Relaxed structures from a DFT study of an adlayer of acac on Ru(0001)

They can include metastable forms and reference structures, such as a clean host or a free molecule. Learned potentials proposed many of the starting structures, and made any amorphous part.

A slab (C15H21O6Ru64), relaxed in rev-vdW-DF2 with the first 32 atoms held:
106
Lattice="10.8425 0 0 -5.4212 9.3898 0 0 0 27.5" pbc="T T F"
Ru 0 1.565 6
Ru 2.711 1.565 6
Ru 5.421 1.565 6
Ru 8.132 1.565 6
Ru -1.355 3.912 6
Ru 1.355 3.912 6
Ru 4.066 3.912 6
Ru 6.777 3.912 6
Ru -2.711 6.26 6
Ru 0 6.26 6
Ru 2.711 6.26 6
Ru 5.421 6.26 6
Ru -4.066 8.607 6
Ru -1.355 8.607 6
Ru 1.355 8.607 6
Ru 4.066 8.607 6
Ru 1.355 0.783 8.138
Ru 4.066 0.783 8.138
Ru 6.777 0.783 8.138
Ru 9.487 0.783 8.138
Ru 0 3.13 8.138
Ru 2.711 3.13 8.138
Ru 5.421 3.13 8.138
Ru 8.132 3.13 8.138
Ru -1.355 5.477 8.138
Ru 1.355 5.477 8.138
Ru 4.066 5.477 8.138
Ru 6.777 5.477 8.138
Ru -2.711 7.825 8.138
Ru 0 7.825 8.138
Ru 2.711 7.825 8.138
Ru 5.421 7.825 8.138
Ru 0.005 1.561 10.28
Ru 2.728 1.559 10.274
Ru 5.434 1.558 10.268
Ru 8.137 1.565 10.263
Ru -1.357 3.924 10.274
Ru 1.362 3.908 10.263
Ru 4.058 3.919 10.269
Ru 6.784 3.895 10.268
Ru -2.707 6.264 10.269
Ru 0.007 6.255 10.276
Ru 2.711 6.251 10.269
Ru 5.438 6.263 10.27
Ru -4.062 8.605 10.261
Ru -1.351 8.605 10.275
Ru 1.36 8.605 10.274
Ru 4.063 8.594 10.274
Ru 1.373 0.8 12.305
Ru 4.084 0.766 12.302
Ru 9.495 0.757 12.302
Ru -0.024 3.131 12.304
Ru 2.702 3.138 12.338
Ru 5.404 3.119 12.318
Ru 8.133 3.115 12.341
Ru -1.346 5.499 12.301
Ru 4.071 5.497 12.324
Ru 6.796 5.462 12.323
Ru 0.002 7.82 12.309
Ru 2.693 7.819 12.3
Ru 5.438 7.831 12.338
Ru 6.772 0.748 12.48
Ru 1.333 5.495 12.478
Ru -2.68 7.84 12.475
O 8.054 2.703 14.345
O 2.385 3.409 14.345
O 5.83 7.969 14.343
H 9.79 0.576 14.441
H 1.373 1.153 14.433
C 7.737 1.397 14.388
H -0.329 2.959 14.426
O 5.231 3.058 14.408
C 1.41 4.33 14.389
O 6.947 5.349 14.412
O 4.095 5.687 14.412
C -3.726 8.354 14.385
C 6.342 0.969 14.63
C 1.73 5.753 14.631
C -2.653 7.364 14.625
C 1.894 0.335 14.994
C 8.821 0.536 15
C 0.119 3.817 14.991
H 2.951 0.618 15.068
C 5.45 2.022 15.078
H -0.653 4.592 15.066
C 3.085 6.007 15.081
C -3.113 6.065 15.079
H 3.112 8.87 15.07
H 6.253 0.024 15.177
H 0.952 6.298 15.176
H -1.792 7.765 15.17
H 1.427 0.353 15.999
H 9.067 0.929 16.007
H 0.334 3.398 15.995
C 4.869 1.973 16.466
H 3.934 2.549 16.496
H 8.027 4.498 16.508
C -2.777 5.595 16.47
C 3.328 6.536 16.47
H 4.293 7.058 16.503
H 4.7 0.94 16.803
H -1.794 5.962 16.799
H 2.516 7.198 16.803
H 5.593 2.436 17.16
H 3.364 5.678 17.165
H 7.309 6.001 17.164

A slab (C15H21O6Ru64), relaxed in rev-vdW-DF2 with the first 32 atoms held:
106
Lattice="10.8425 0 0 -5.4212 9.3898 0 0 0 27.5" pbc="T T F"
Ru 0 1.565 6
Ru 2.711 1.565 6
Ru 5.421 1.565 6
Ru 8.132 1.565 6
Ru -1.355 3.912 6
Ru 1.355 3.912 6
Ru 4.066 3.912 6
Ru 6.777 3.912 6
Ru -2.711 6.26 6
Ru 0 6.26 6
Ru 2.711 6.26 6
Ru 5.421 6.26 6
Ru -4.066 8.607 6
Ru -1.355 8.607 6
Ru 1.355 8.607 6
Ru 4.066 8.607 6
Ru 1.355 0.783 8.138
Ru 4.066 0.783 8.138
Ru 6.777 0.783 8.138
Ru 9.487 0.783 8.138
Ru 0 3.13 8.138
Ru 2.711 3.13 8.138
Ru 5.421 3.13 8.138
Ru 8.132 3.13 8.138
Ru -1.355 5.477 8.138
Ru 1.355 5.477 8.138
Ru 4.066 5.477 8.138
Ru 6.777 5.477 8.138
Ru -2.711 7.825 8.138
Ru 0 7.825 8.138
Ru 2.711 7.825 8.138
Ru 5.421 7.825 8.138
Ru 6.783 3.917 10.243
Ru 5.422 1.545 10.261
Ru 0.015 1.566 10.251
Ru 2.721 1.557 10.257
Ru 8.123 1.569 10.267
Ru -1.349 3.925 10.271
Ru 1.349 3.921 10.271
Ru 4.067 3.915 10.254
Ru -2.689 6.264 10.253
Ru 0.021 6.268 10.292
Ru 2.714 6.251 10.297
Ru 5.425 6.269 10.268
Ru -4.056 8.603 10.26
Ru -1.345 8.609 10.277
Ru 1.36 8.599 10.274
Ru 4.066 8.605 10.286
Ru 4.04 0.803 12.312
Ru 6.791 0.8 12.338
Ru 9.498 0.856 12.298
Ru -0.032 3.094 12.338
Ru 2.699 3.124 12.287
Ru 5.365 3.147 12.282
Ru 8.084 3.185 12.329
Ru 1.354 5.435 12.331
Ru 4.078 5.404 12.345
Ru 6.749 5.489 12.33
Ru 2.746 7.815 12.343
Ru 5.45 7.857 12.328
Ru -1.354 5.468 12.371
Ru -2.716 7.834 12.374
Ru 0.036 7.847 12.406
Ru 1.393 0.773 12.451
O -0.662 1.863 14.102
O 5.131 4.111 14.095
C 6.359 4.763 14.311
H 5.157 8.727 14.338
C -4.695 9.274 14.321
O 6.918 0.744 14.407
C 0.572 1.333 14.397
C 7.518 3.76 14.39
O 2.812 7.776 14.431
O -1.435 5.227 14.5
O -2.774 7.902 14.514
C 1.65 7.237 14.643
C 0.414 7.997 14.617
C 5.871 0.048 14.712
H 7.184 2.826 14.874
H 1.34 3.228 15.014
C -2.127 4.295 15.011
H 2.501 5.287 15.018
H 4.68 1.794 15.134
H -0.454 7.504 15.066
C -3.663 8.568 15.099
H 0.694 5.368 15.197
C 1.645 5.898 15.339
H 5.42 6.422 15.334
H 2.417 1.875 15.412
C 1.367 2.185 15.356
C 4.837 0.778 15.526
C 6.194 5.66 15.517
H 3.9 0.225 15.594
H 7.139 6.139 15.787
H 9.149 2.681 16.332
H 0.922 2.144 16.369
C -1.725 3.78 16.364
H 5.857 5.039 16.371
H 1.763 6.101 16.422
H 5.254 0.875 16.547
C -3.695 8.586 16.6
H -0.752 4.179 16.678
H 1.866 0.219 16.98
H -2.916 7.935 17.015
H -4.686 8.254 16.951
H 8.347 4.065 17.1

A slab (C15H21O6Ru64), relaxed in rev-vdW-DF2 with the first 32 atoms held:
106
Lattice="10.8425 0 0 -5.4212 9.3898 0 0 0 27.5" pbc="T T F"
Ru 0 1.565 6
Ru 2.711 1.565 6
Ru 5.421 1.565 6
Ru 8.132 1.565 6
Ru -1.355 3.912 6
Ru 1.355 3.912 6
Ru 4.066 3.912 6
Ru 6.777 3.912 6
Ru -2.711 6.26 6
Ru 0 6.26 6
Ru 2.711 6.26 6
Ru 5.421 6.26 6
Ru -4.066 8.607 6
Ru -1.355 8.607 6
Ru 1.355 8.607 6
Ru 4.066 8.607 6
Ru 1.355 0.783 8.138
Ru 4.066 0.783 8.138
Ru 6.777 0.783 8.138
Ru 9.487 0.783 8.138
Ru 0 3.13 8.138
Ru 2.711 3.13 8.138
Ru 5.421 3.13 8.138
Ru 8.132 3.13 8.138
Ru -1.355 5.477 8.138
Ru 1.355 5.477 8.138
Ru 4.066 5.477 8.138
Ru 6.777 5.477 8.138
Ru -2.711 7.825 8.138
Ru 0 7.825 8.138
Ru 2.711 7.825 8.138
Ru 5.421 7.825 8.138
Ru 0.004 1.564 10.271
Ru 2.721 1.568 10.287
Ru 5.425 1.566 10.264
Ru 8.14 1.563 10.277
Ru -1.348 3.907 10.27
Ru 1.365 3.912 10.266
Ru 4.069 3.913 10.285
Ru 6.79 3.91 10.266
Ru -2.706 6.262 10.283
Ru 0.011 6.258 10.287
Ru 2.717 6.255 10.285
Ru 5.432 6.261 10.261
Ru -4.056 8.602 10.283
Ru -1.35 8.604 10.273
Ru 1.363 8.603 10.263
Ru 4.076 8.609 10.268
Ru 1.343 0.772 12.334
Ru 4.096 0.773 12.301
Ru 6.79 0.789 12.324
Ru 9.454 0.804 12.3
Ru 2.714 3.124 12.34
Ru 5.451 3.111 12.347
Ru 8.133 3.085 12.3
Ru -1.369 5.463 12.335
Ru 1.354 5.481 12.338
Ru 4.069 5.476 12.349
Ru 6.792 5.468 12.32
Ru -2.682 7.841 12.343
Ru 5.425 7.841 12.321
Ru 0.01 7.851 12.3
Ru -0.023 3.11 12.375
Ru 2.712 7.857 12.354
O 5.42 0.02 14.103
H 1.585 0.209 14.165
H 5.924 2.658 14.174
H -1.77 5.951 14.153
H 2.51 8.49 14.162
O 2.52 2.976 14.397
O 1.119 5.4 14.395
O 6.646 5.383 14.377
O 5.267 7.773 14.378
O -2.515 7.941 14.416
C 1.322 2.435 14.47
C 0.05 4.633 14.464
C 5.458 4.831 14.47
C 4.234 5.585 14.526
C 4.192 7.024 14.467
C 0.115 3.203 14.553
C 1.241 1.012 14.904
C 5.443 3.403 14.916
H 3.344 5.071 14.898
C -1.226 5.27 14.896
C 2.946 7.721 14.912
H -0.76 2.698 14.965
H 0.239 0.709 15.228
H 4.457 3.034 15.214
H -1.979 4.551 15.238
H 2.144 7.048 15.233
C -0.074 9.362 15.41
H 7.217 1.049 15.516
C -2.252 8.093 15.644
H 1.986 0.863 15.703
H 6.179 3.317 15.732
H -0.983 6.005 15.682
H 3.24 8.425 15.707
C -1.102 8.763 16.134
C 6.467 0.617 16.194
H -3.412 6.458 16.398
H -4.215 8.008 16.499
C -3.24 7.518 16.634
H 6.068 1.407 16.847
H 1.527 9.267 16.848
H -1.004 8.816 17.22
H -2.903 7.631 17.672

A slab (C20H28O8Ru64), relaxed in rev-vdW-DF2 with the first 32 atoms held:
120
Lattice="10.8425 0 0 -5.4212 9.3898 0 0 0 27.5" pbc="T T F"
Ru 0 1.565 6
Ru 2.711 1.565 6
Ru 5.421 1.565 6
Ru 8.132 1.565 6
Ru -1.355 3.912 6
Ru 1.355 3.912 6
Ru 4.066 3.912 6
Ru 6.777 3.912 6
Ru -2.711 6.26 6
Ru 0 6.26 6
Ru 2.711 6.26 6
Ru 5.421 6.26 6
Ru -4.066 8.607 6
Ru -1.355 8.607 6
Ru 1.355 8.607 6
Ru 4.066 8.607 6
Ru 1.355 0.783 8.138
Ru 4.066 0.783 8.138
Ru 6.777 0.783 8.138
Ru 9.487 0.783 8.138
Ru 0 3.13 8.138
Ru 2.711 3.13 8.138
Ru 5.421 3.13 8.138
Ru 8.132 3.13 8.138
Ru -1.355 5.477 8.138
Ru 1.355 5.477 8.138
Ru 4.066 5.477 8.138
Ru 6.777 5.477 8.138
Ru -2.711 7.825 8.138
Ru 0 7.825 8.138
Ru 2.711 7.825 8.138
Ru 5.421 7.825 8.138
Ru -1.359 8.613 10.242
Ru 0.011 1.563 10.252
Ru 2.718 1.578 10.284
Ru 5.436 1.565 10.274
Ru 8.136 1.552 10.261
Ru -1.339 3.901 10.253
Ru 1.375 3.915 10.285
Ru 4.068 3.907 10.304
Ru 6.765 3.908 10.279
Ru 5.416 6.244 10.299
Ru -2.707 6.268 10.254
Ru 0.013 6.259 10.278
Ru 2.721 6.252 10.278
Ru -4.069 8.594 10.262
Ru 1.372 8.607 10.27
Ru 4.072 8.599 10.265
Ru 1.336 0.756 12.312
Ru 4.082 0.787 12.299
Ru 6.797 0.786 12.295
Ru 9.498 0.792 12.347
Ru -0.023 3.125 12.325
Ru 8.135 3.133 12.294
Ru -1.37 5.442 12.295
Ru 1.333 5.479 12.313
Ru 6.807 5.47 12.303
Ru -2.668 7.827 12.32
Ru 5.447 7.824 12.346
Ru 2.693 3.148 12.408
Ru 5.449 3.113 12.369
Ru 4.046 5.468 12.382
Ru 0.036 7.838 12.369
Ru 2.704 7.84 12.369
O -2.716 4.745 14.029
O -0.555 2.737 14.23
C -0.649 1.368 14.342
O -2.184 7.685 14.326
C 0.764 0.753 14.382
H 3.834 0.921 14.392
O 4.316 5.559 14.438
C 0.235 7.359 14.439
O 5.751 7.819 14.437
C -0.942 8.197 14.369
O 5.587 3.056 14.456
O 2.544 7.903 14.501
O 2.483 3.147 14.554
H 0.061 6.285 14.603
H 1.459 1.466 14.834
C 4.549 0.212 14.898
H 5.558 0.642 14.858
C -4.588 8.834 14.989
C 1.465 7.779 15.124
H 8.245 1.406 15.272
C 8.134 4.583 15.33
C 9.248 0.999 15.471
C 5.958 3.293 15.64
C 2.15 3.778 15.617
H -0.609 4.765 15.58
C 3.806 5.64 15.591
H 3.753 9.303 15.578
H 4.201 0.217 15.948
C 2.621 5.024 16.04
C 7.128 3.971 16.058
C -1.525 5.112 16.078
H -1.547 6.211 16.059
H 0.355 2.742 16.221
H 9.606 1.437 16.426
H 4.132 2.423 16.391
C -4.005 8.688 16.371
H 5.658 6.156 16.514
H 4.47 7.464 16.505
H -3.169 9.385 16.498
C 4.595 6.383 16.646
H -3.665 7.664 16.556
C 1.423 8.061 16.601
C 1.316 3.038 16.653
C 5.104 2.745 16.771
H 1.135 9.115 16.757
H 1.844 2.126 16.973
H 2.31 5.309 17.045
H 7.283 3.972 17.139
H -1.519 4.76 17.118
H 0.664 7.435 17.093
H 2.402 7.911 17.069
H -4.771 8.964 17.118
H 5.612 1.887 17.244
H 1.141 3.66 17.54
H 4.96 3.506 17.552
H 4.275 6.111 17.661

A slab (C20H28O8Ru64), relaxed in rev-vdW-DF2 with the first 32 atoms held:
120
Lattice="10.8425 0 0 -5.4212 9.3898 0 0 0 27.5" pbc="T T F"
Ru 0 1.565 6
Ru 2.711 1.565 6
Ru 5.421 1.565 6
Ru 8.132 1.565 6
Ru -1.355 3.912 6
Ru 1.355 3.912 6
Ru 4.066 3.912 6
Ru 6.777 3.912 6
Ru -2.711 6.26 6
Ru 0 6.26 6
Ru 2.711 6.26 6
Ru 5.421 6.26 6
Ru -4.066 8.607 6
Ru -1.355 8.607 6
Ru 1.355 8.607 6
Ru 4.066 8.607 6
Ru 1.355 0.783 8.138
Ru 4.066 0.783 8.138
Ru 6.777 0.783 8.138
Ru 9.487 0.783 8.138
Ru 0 3.13 8.138
Ru 2.711 3.13 8.138
Ru 5.421 3.13 8.138
Ru 8.132 3.13 8.138
Ru -1.355 5.477 8.138
Ru 1.355 5.477 8.138
Ru 4.066 5.477 8.138
Ru 6.777 5.477 8.138
Ru -2.711 7.825 8.138
Ru 0 7.825 8.138
Ru 2.711 7.825 8.138
Ru 5.421 7.825 8.138
Ru -2.717 6.265 10.244
Ru 4.066 8.607 10.248
Ru 0 1.558 10.274
Ru 2.716 1.562 10.271
Ru 5.444 1.565 10.289
Ru 8.129 1.572 10.292
Ru -1.368 3.894 10.272
Ru 1.372 3.91 10.292
Ru 4.072 3.914 10.256
Ru 6.797 3.91 10.282
Ru 2.707 6.242 10.276
Ru 0.019 6.251 10.273
Ru 5.414 6.261 10.27
Ru -4.062 8.582 10.288
Ru -1.348 8.614 10.26
Ru 1.351 8.605 10.291
Ru 1.349 0.754 12.319
Ru 4.072 0.791 12.315
Ru 9.482 0.771 12.296
Ru 0.022 3.13 12.315
Ru 5.441 3.16 12.319
Ru -1.375 5.453 12.263
Ru 4.056 5.468 12.292
Ru 6.741 5.519 12.34
Ru -2.666 7.827 12.316
Ru -0.042 7.807 12.31
Ru 2.746 7.826 12.296
Ru 5.36 7.824 12.32
Ru 6.782 0.762 12.377
Ru 2.702 3.105 12.401
Ru 1.363 5.512 12.376
Ru 8.179 3.171 12.467
H -1.406 5.224 14.127
O -1.197 7.583 14.118
O 3.942 8.428 14.053
O 4.049 1.001 14.346
H 5.915 3.071 14.258
C -2.161 4.357 14.281
O 1.21 0.746 14.429
C 3.821 2.308 14.385
O -0.108 3.206 14.373
O 6.713 5.604 14.432
O 6.783 0.476 14.476
C 2.466 2.79 14.539
O 1.414 5.787 14.488
C -1.395 3.207 14.654
C 4.953 3.171 14.863
H 2.37 3.769 15.01
H 4.674 4.226 14.954
C 7.569 4.894 15.05
C 1.571 1.755 15.08
C 3.748 8.189 15.332
C -1.186 7.346 15.39
H 9.434 1.254 15.498
H 5.137 6.579 15.515
H -3.274 7.627 15.592
C 1.537 9.382 15.628
H 7.922 2.165 15.738
C 9.009 2.241 15.7
C 1.001 6.012 15.664
H 5.289 2.782 15.841
H 5.76 8.164 15.941
C 4.876 7.515 16.031
C 2.626 8.571 16.041
C -0.198 6.644 16.084
C -2.36 7.913 16.13
H -2.306 9.008 16.079
H 5.016 0.608 16.308
H 2.933 5.436 16.44
C 7.439 4.765 16.541
C 1.331 1.75 16.569
C 6.005 0.413 16.733
H -1.465 2.574 16.689
H 6.981 3.804 16.83
C 1.896 5.514 16.791
H 0.696 0.904 16.859
H 0.857 2.689 16.882
H 6.793 5.566 16.923
H -2.418 4.818 17.026
H 2.3 1.677 17.092
H 1.57 4.515 17.116
H 4.66 7.328 17.092
H 2.626 8.297 17.096
H 6.38 1.34 17.203
H -0.343 6.636 17.168
H -2.409 7.581 17.175
H 0.52 9.04 17.52
H 1.856 6.174 17.669

A slab (C20H28O8Ru64), relaxed in rev-vdW-DF2 with the first 32 atoms held:
120
Lattice="10.8425 0 0 -5.4212 9.3898 0 0 0 27.5" pbc="T T F"
Ru 0 1.565 6
Ru 2.711 1.565 6
Ru 5.421 1.565 6
Ru 8.132 1.565 6
Ru -1.355 3.912 6
Ru 1.355 3.912 6
Ru 4.066 3.912 6
Ru 6.777 3.912 6
Ru -2.711 6.26 6
Ru 0 6.26 6
Ru 2.711 6.26 6
Ru 5.421 6.26 6
Ru -4.066 8.607 6
Ru -1.355 8.607 6
Ru 1.355 8.607 6
Ru 4.066 8.607 6
Ru 1.355 0.783 8.138
Ru 4.066 0.783 8.138
Ru 6.777 0.783 8.138
Ru 9.487 0.783 8.138
Ru 0 3.13 8.138
Ru 2.711 3.13 8.138
Ru 5.421 3.13 8.138
Ru 8.132 3.13 8.138
Ru -1.355 5.477 8.138
Ru 1.355 5.477 8.138
Ru 4.066 5.477 8.138
Ru 6.777 5.477 8.138
Ru -2.711 7.825 8.138
Ru 0 7.825 8.138
Ru 2.711 7.825 8.138
Ru 5.421 7.825 8.138
Ru 0.016 1.567 10.249
Ru -1.344 3.897 10.249
Ru -1.361 8.615 10.241
Ru 8.141 1.54 10.262
Ru 2.725 1.582 10.282
Ru 5.442 1.564 10.286
Ru 1.379 3.918 10.285
Ru 4.071 3.903 10.306
Ru 6.778 3.9 10.293
Ru 5.42 6.237 10.291
Ru -2.716 6.27 10.252
Ru 0.011 6.257 10.275
Ru 2.718 6.252 10.28
Ru -4.068 8.601 10.262
Ru 1.377 8.606 10.275
Ru 4.069 8.588 10.264
Ru 1.357 0.774 12.304
Ru 4.078 0.795 12.3
Ru 6.799 0.787 12.3
Ru 8.18 3.093 12.312
Ru -0.044 3.187 12.312
Ru -1.381 5.469 12.292
Ru 1.331 5.475 12.309
Ru 6.82 5.466 12.318
Ru -2.683 7.844 12.313
Ru 5.438 7.799 12.321
Ru 9.557 0.757 12.409
Ru 2.689 3.147 12.397
Ru 5.464 3.118 12.383
Ru 4.047 5.465 12.379
Ru 0.023 7.84 12.366
Ru 2.687 7.832 12.379
O -1.154 2.912 14.142
O -2.884 5.11 14.132
C 0.071 0.832 14.191
H 0.916 1.581 14.262
O -2.257 7.808 14.324
H 3.862 1.011 14.394
C 9.642 1.572 14.401
O 4.232 5.579 14.439
C 0.148 7.371 14.434
O 5.634 7.859 14.417
C -0.996 8.264 14.358
O 5.508 3.087 14.472
O 2.466 7.916 14.535
O 2.304 3.057 14.551
H -0.092 6.316 14.628
C 4.531 0.267 14.909
H 5.553 0.666 14.914
C -5.012 8.989 14.921
C 1.38 7.755 15.139
H 7.688 1.487 15.286
C 7.936 4.848 15.397
C 8.724 1.213 15.536
C 1.998 3.747 15.589
C 3.716 5.614 15.59
H 8.772 0.141 15.749
C 5.842 3.392 15.656
H -0.813 4.954 15.758
H 4.137 0.257 15.945
C 2.545 4.957 16.025
H 0.225 2.603 16.085
C 6.937 4.166 16.088
H 1.908 0.39 16.204
C -1.739 5.338 16.209
H -1.713 6.438 16.187
C -4.353 9.074 16.265
H 9.009 1.787 16.438
H 4.042 2.464 16.408
H 5.535 6.257 16.51
H 4.259 7.481 16.504
C 1.063 3.09 16.59
C 4.459 6.41 16.645
C 1.303 7.965 16.628
H -3.978 8.09 16.568
C 5.02 2.779 16.782
H 0.895 8.971 16.829
H 0.366 0.079 17.02
H 2.219 5.247 17.025
H 0.606 7.242 17.076
H 2.284 7.893 17.11
H 5.546 1.9 17.193
H 1.621 2.326 17.155
H 7.066 4.168 17.173
H -1.795 4.987 17.248
H 0.674 3.818 17.313
H 4.887 3.495 17.605
H 4.162 6.119 17.662

A slab (C20H28O8Ru64), relaxed in rev-vdW-DF2 with the first 32 atoms held:
120
Lattice="10.8425 0 0 -5.4212 9.3898 0 0 0 27.5" pbc="T T F"
Ru 0 1.565 6
Ru 2.711 1.565 6
Ru 5.421 1.565 6
Ru 8.132 1.565 6
Ru -1.355 3.912 6
Ru 1.355 3.912 6
Ru 4.066 3.912 6
Ru 6.777 3.912 6
Ru -2.711 6.26 6
Ru 0 6.26 6
Ru 2.711 6.26 6
Ru 5.421 6.26 6
Ru -4.066 8.607 6
Ru -1.355 8.607 6
Ru 1.355 8.607 6
Ru 4.066 8.607 6
Ru 1.355 0.783 8.138
Ru 4.066 0.783 8.138
Ru 6.777 0.783 8.138
Ru 9.487 0.783 8.138
Ru 0 3.13 8.138
Ru 2.711 3.13 8.138
Ru 5.421 3.13 8.138
Ru 8.132 3.13 8.138
Ru -1.355 5.477 8.138
Ru 1.355 5.477 8.138
Ru 4.066 5.477 8.138
Ru 6.777 5.477 8.138
Ru -2.711 7.825 8.138
Ru 0 7.825 8.138
Ru 2.711 7.825 8.138
Ru 5.421 7.825 8.138
Ru -1.348 3.913 10.244
Ru -0.003 1.557 10.264
Ru 2.729 1.567 10.267
Ru 5.432 1.566 10.27
Ru 8.143 1.552 10.263
Ru 1.371 3.925 10.284
Ru 4.077 3.905 10.282
Ru 6.768 3.909 10.27
Ru 0.016 6.247 10.287
Ru 5.424 6.248 10.29
Ru -2.708 6.273 10.257
Ru 2.71 6.264 10.3
Ru -4.069 8.6 10.257
Ru -1.357 8.61 10.258
Ru 1.383 8.61 10.275
Ru 4.065 8.603 10.284
Ru 1.356 0.776 12.296
Ru 4.101 0.787 12.285
Ru 6.779 0.799 12.293
Ru 2.716 3.095 12.342
Ru 8.128 3.117 12.272
Ru -0.028 3.163 12.294
Ru -1.392 5.46 12.303
Ru 4.06 5.472 12.342
Ru 6.82 5.465 12.298
Ru 5.429 7.798 12.338
Ru -2.687 7.865 12.329
Ru -0.002 7.874 12.305
Ru 5.449 3.121 12.368
Ru 1.385 5.439 12.406
Ru 2.666 7.871 12.401
Ru 9.566 0.822 12.487
H -0.113 7.109 13.961
O -2.808 4.963 14.061
H 1.118 1.046 14.191
C 0.015 0.693 14.256
O -0.378 3.073 14.312
O 4.008 5.557 14.414
O 5.493 7.733 14.438
O -2.467 8.045 14.415
C -0.866 1.826 14.5
O 2.482 2.897 14.463
O 5.575 3.143 14.476
C 1.643 5.143 14.607
C -0.112 8.136 14.553
O 2.252 8.096 14.563
C -1.419 8.433 15.045
C 5.436 8.836 15.033
C 1.759 3.727 15.081
C 2.968 5.631 15.103
H 8.026 2.389 15.204
H 0.859 5.631 15.203
C 1.156 8.327 15.186
C 7.879 5.014 15.351
H 8.473 0.697 15.506
C 8.849 1.722 15.487
H -1 5.856 15.523
C 5.782 3.614 15.633
H 3.099 0.732 15.924
C 6.777 4.528 16.045
C -1.822 5.542 16.172
C -1.766 9.235 16.27
H 3.996 2.675 16.372
H 9.19 2.011 16.503
H 1.068 2.277 16.502
C 1.304 3.348 16.469
C 3.144 6.033 16.544
C 5.501 8.838 16.535
H 3.802 6.905 16.599
C 1.306 8.754 16.63
H 6.525 0.441 16.737
C 4.97 2.994 16.754
H 0.423 3.926 16.768
H -2.15 6.393 16.787
H 0.771 0.224 16.894
H 4.498 0.175 16.873
H -1.465 4.758 16.856
H 5.834 7.852 16.888
H -2.451 8.642 16.897
H 2.186 6.238 17.036
H 2.336 8.581 16.955
H 4.517 9.068 16.975
H 5.5 2.103 17.126
H 6.807 4.712 17.122
H 3.641 5.218 17.089
H 2.107 3.54 17.2
H 0.622 8.207 17.295
H 4.858 3.671 17.612

A slab (C25H35O10Ru64), relaxed in rev-vdW-DF2 with the first 32 atoms held:
134
Lattice="10.8425 0 0 -5.4212 9.3898 0 0 0 27.5" pbc="T T F"
Ru 0 1.565 6
Ru 2.711 1.565 6
Ru 5.421 1.565 6
Ru 8.132 1.565 6
Ru -1.355 3.912 6
Ru 1.355 3.912 6
Ru 4.066 3.912 6
Ru 6.777 3.912 6
Ru -2.711 6.26 6
Ru 0 6.26 6
Ru 2.711 6.26 6
Ru 5.421 6.26 6
Ru -4.066 8.607 6
Ru -1.355 8.607 6
Ru 1.355 8.607 6
Ru 4.066 8.607 6
Ru 1.355 0.783 8.138
Ru 4.066 0.783 8.138
Ru 6.777 0.783 8.138
Ru 9.487 0.783 8.138
Ru 0 3.13 8.138
Ru 2.711 3.13 8.138
Ru 5.421 3.13 8.138
Ru 8.132 3.13 8.138
Ru -1.355 5.477 8.138
Ru 1.355 5.477 8.138
Ru 4.066 5.477 8.138
Ru 6.777 5.477 8.138
Ru -2.711 7.825 8.138
Ru 0 7.825 8.138
Ru 2.711 7.825 8.138
Ru 5.421 7.825 8.138
Ru -1.361 3.911 10.234
Ru 0.003 1.564 10.275
Ru 2.719 1.568 10.282
Ru 5.432 1.571 10.278
Ru 8.132 1.55 10.272
Ru 1.367 3.896 10.271
Ru 4.081 3.903 10.283
Ru 6.775 3.897 10.286
Ru -2.696 6.279 10.285
Ru -0.002 6.259 10.257
Ru 2.725 6.263 10.252
Ru 5.43 6.265 10.27
Ru -4.053 8.603 10.277
Ru -1.363 8.605 10.28
Ru 1.367 8.605 10.277
Ru 4.064 8.6 10.273
Ru 1.343 0.791 12.33
Ru 4.086 0.793 12.313
Ru 6.814 0.786 12.3
Ru 8.157 3.11 12.315
Ru -0.06 3.184 12.289
Ru -1.343 5.446 12.294
Ru 1.381 5.489 12.285
Ru 4.072 5.476 12.319
Ru 6.789 5.492 12.309
Ru -0.015 7.802 12.311
Ru 5.398 7.828 12.299
Ru 9.488 0.716 12.365
Ru 2.689 3.13 12.366
Ru 5.444 3.107 12.382
Ru -2.725 7.833 12.397
Ru 2.69 7.781 12.395
H 0.449 1.915 13.715
O -1.404 3.864 13.976
H 5.3 0.469 14.075
H 3.603 1.282 14.122
H 7.627 5.103 14.138
H 1.444 5.708 14.122
H 6.113 6.207 14.168
C 2.116 6.654 14.303
O 9.842 0.113 14.419
O 4.105 5.443 14.394
O 0.037 7.721 14.408
O 2.464 3.138 14.513
O 5.589 3.104 14.457
O -2.729 7.84 14.493
C 0.988 1.329 14.556
C 4.525 0.978 14.708
C 6.959 5.763 14.761
C 1.24 7.661 14.846
C 3.259 6.102 15.044
C 0.044 0.422 15.105
C 1.836 2.267 15.213
H 8.252 2.135 15.349
C 5.141 2.208 15.287
C -1.305 3.783 15.333
C -3.092 6.9 15.312
H 4.161 0.226 15.42
H 0.666 4.526 15.539
H 6.508 5.084 15.499
H -0.598 5.78 15.515
H 6.542 0.151 15.883
C -0.346 4.779 15.892
C 8.832 2.818 15.981
C 1.641 8.581 15.951
H 2.717 8.771 15.962
H 5.45 8.068 16.305
C -5.243 9.149 16.435
C 3.395 6.113 16.534
C 5.221 2.228 16.676
C 1.963 2.363 16.703
C -2.843 6.847 16.684
H 4.227 5.457 16.824
H 3.585 7.124 16.92
H 1.341 8.143 16.92
H -4.258 9.303 16.882
H 2.504 3.279 16.97
H -0.34 4.805 16.983
H 2.452 5.779 16.997
H 10.227 0.13 17.106
H 4.841 1.322 17.148
H 2.532 1.498 17.083
H 0.971 2.347 17.178
H -3.236 5.953 17.168
O -1.855 8.951 17.214
O 6.087 4.367 17.316
C 8.793 2.48 17.404
C -2.21 7.798 17.543
C 5.673 3.224 17.601
O 8.392 1.355 17.735
H -1.977 4.474 18.287
C -1.646 3.45 18.497
H -0.551 3.454 18.627
C -1.968 7.356 18.98
C 5.603 2.807 19.063
H -0.964 6.904 19.054
H 6.294 1.968 19.242
H 4.592 2.451 19.319
H -2.699 6.609 19.321
H 8.752 3.1 19.436
H -1.984 8.232 19.641
H 5.872 3.653 19.706
